Relaxed surfaces of Ca2Ti2O5Cl2 (I4/mmm)

Miller indices refer to the conventional cell with roughly a = 3.8 Å, c = 25.7 Å. A slab's termination, or an adsorbate's site, needn't be the most stable one. Unless it was free, the lattice is the bulk crystal's, which may come from another functional.

A (001) slab (2 Ca, 2 Cl, 5 O and 2 Ti atoms), relaxed in r2SCAN+rVV10:
11
Lattice="3.7355 0 0 0 3.7355 0 0 0 24.9048" pbc="T T F"
Cl 0 0 7.493
Ca 1.868 1.868 8.71
O 1.868 0 10.127
O 0 1.868 10.127
Ti 0 0 10.66
O 0 0 12.452
Ti 0 0 14.245
O 1.868 0 14.778
O 0 1.868 14.778
Ca 1.868 1.868 16.195
Cl 0 0 17.412

A (001) slab (4 Ca, 4 Cl, 10 O and 4 Ti atoms), relaxed in r2SCAN+rVV10 with the first 12 atoms held:
22
Lattice="3.7355 0 0 0 3.7355 0 0 0 37.032" pbc="T T F"
O 0 0 12.452
Ti 0 0 14.253
O 1.868 0 14.797
O 0 1.868 14.797
Ca 1.868 1.868 16.226
Cl 0 0 17.395
Cl 1.868 1.868 19.637
Ca 0 0 20.806
O 1.868 0 22.235
O 0 1.868 22.235
Ti 1.868 1.868 22.779
O 1.868 1.868 24.58
Cl 0 0 7.493
Ca 1.868 1.868 8.71
O 1.868 0 10.127
O 0 1.868 10.127
Ti 0 0 10.66
Ti 1.868 1.868 26.372
O 1.868 0 26.905
O 0 1.868 26.905
Ca 0 0 28.322
Cl 1.868 1.868 29.539
